Relaxed surfaces of ScNiAl2 (Cmcm)

Miller indices refer to the conventional cell with roughly a = 4.0 Å, b = 9.5 Å, c = 6.7 Å. A slab's termination, or an adsorbate's site, needn't be the most stable one. Unless it was free, the lattice is the bulk crystal's, which may come from another functional.

A (170) slab (36 Al, 18 Ni and 18 Sc atoms), relaxed in r2SCAN:
72
Lattice="6.6555 0 0 0 14.7515 0 0 0 26.555" pbc="T T F"
Al 3.644 12.306 7.665
Al 6.339 12.306 7.665
Sc 1.664 14.522 7.676
Ni 4.992 10.325 7.849
Ni 4.992 14.076 8.653
Al 0.407 9.815 8.774
Al 2.921 9.815 8.774
Ni 1.664 11.965 8.83
Al 3.704 1.417 8.864
Al 6.279 1.417 8.864
Sc 1.664 3.526 8.896
Sc 4.992 7.807 8.932
Ni 4.992 3.144 9.966
Ni 1.664 0.991 10.074
Al 3.685 5.2 10.148
Al 6.298 5.2 10.148
Sc 1.664 7.356 10.079
Sc 4.992 11.432 10.127
Al 0.311 13.633 10.052
Al 3.017 13.633 10.052
Al 0.315 2.701 11.317
Al 3.012 2.701 11.317
Ni 4.992 6.914 11.322
Sc 1.664 11.111 11.32
Sc 4.992 0.546 11.418
Ni 1.664 4.787 11.366
Al 3.668 8.97 11.446
Al 6.315 8.97 11.446
Sc 1.664 0.152 12.528
Al 0.332 6.472 12.624
Al 2.996 6.472 12.624
Ni 4.992 10.68 12.621
Sc 4.992 4.33 12.73
Ni 1.664 8.548 12.694
Al 3.672 12.764 12.662
Al 6.311 12.764 12.662
Sc 1.664 3.946 13.825
Al 3.66 1.803 13.931
Al 6.323 1.803 13.931
Al 0.345 10.263 13.893
Al 2.983 10.263 13.893
Ni 1.664 12.347 13.934
Ni 4.992 14.479 13.861
Sc 4.992 8.124 14.027
Sc 1.664 7.729 15.137
Al 0.34 14.057 15.109
Al 2.988 14.057 15.109
Ni 1.664 1.361 15.233
Ni 4.992 3.489 15.189
Al 3.643 5.575 15.238
Al 6.34 5.575 15.238
Sc 4.992 11.916 15.235
Al 0.357 3.075 16.407
Al 2.97 3.075 16.407
Sc 1.664 11.595 16.428
Sc 4.992 0.92 16.476
Ni 4.992 7.285 16.481
Al 3.638 9.394 16.503
Al 6.345 9.394 16.503
Ni 1.664 5.132 16.589
Sc 1.664 0.468 17.623
Sc 4.992 4.75 17.659
Al 0.376 6.859 17.691
Al 2.951 6.859 17.691
Ni 4.992 11.062 17.725
Al 3.735 13.212 17.781
Al 6.248 13.212 17.781
Ni 1.664 8.951 17.902
Ni 1.664 12.703 18.706
Sc 4.992 8.505 18.879
Al 0.317 10.721 18.89
Al 3.011 10.721 18.89

A (021) slab (12 Al, 6 Ni and 6 Sc atoms), relaxed in r2SCAN:
24
Lattice="3.9903 0 0 1.9952 8.1762 0 0 0 25.5892" pbc="T T F"
Sc 3.99 1.185 7.604
Al 3.99 7.3 7.971
Al 1.995 3.456 8.334
Ni 1.995 5.971 8.329
Al 3.99 5.046 9.383
Ni 3.99 2.643 9.627
Al 1.995 1.235 9.886
Sc 1.995 7.294 10.401
Sc 1.995 3.877 11.293
Al 3.99 1.764 11.874
Ni 1.995 0.355 12.157
Al 3.99 6.114 12.195
Ni 1.995 5.362 13.432
Al 1.995 7.778 13.394
Al 3.99 3.953 13.715
Sc 1.995 1.84 14.296
Sc 3.99 6.599 15.188
Al 1.995 4.481 15.704
Ni 3.99 3.074 15.962
Al 3.99 0.67 16.206
Al 1.995 2.26 17.255
Ni 3.99 7.921 17.261
Al 1.995 6.592 17.618
Sc 3.99 4.531 17.985

A (041) slab (20 Al, 10 Ni and 10 Sc atoms), relaxed in r2SCAN:
40
Lattice="3.9903 0 0 1.9952 14.1328 0 0 0 25.4387" pbc="T T F"
Al 1.995 12.895 7.657
Al 1.995 2.478 8.136
Ni 3.99 1.142 8.177
Sc 3.99 4.511 8.289
Sc 3.99 8.194 8.436
Al 1.995 10.372 8.391
Ni 3.99 11.723 8.478
Al 3.99 14.101 8.979
Al 1.995 6.462 9.619
Ni 1.995 8.818 10.246
Al 3.99 10.299 10.442
Sc 3.99 1.828 10.519
Sc 1.995 12.464 10.518
Al 1.995 3.996 10.562
Ni 3.99 5.445 10.657
Al 3.99 7.778 11.309
Al 1.995 0.214 11.934
Ni 1.995 2.557 12.499
Al 3.99 4.004 12.606
Sc 1.995 6.135 12.684
Sc 1.995 9.709 12.755
Al 3.99 11.84 12.833
Ni 1.995 13.287 12.939
Al 3.99 1.497 13.505
Al 3.99 8.065 14.129
Ni 3.99 10.399 14.781
Sc 1.995 3.38 14.921
Al 1.995 11.848 14.876
Sc 3.99 14.016 14.919
Al 3.99 5.545 14.997
Ni 1.995 7.026 15.193
Al 1.995 9.382 15.819
Al 3.99 1.742 16.46
Ni 3.99 4.121 16.961
Al 1.995 5.471 17.047
Sc 3.99 7.65 17.003
Sc 3.99 11.333 17.15
Ni 1.995 0.569 17.261
Al 1.995 13.366 17.303
Al 1.995 2.949 17.782
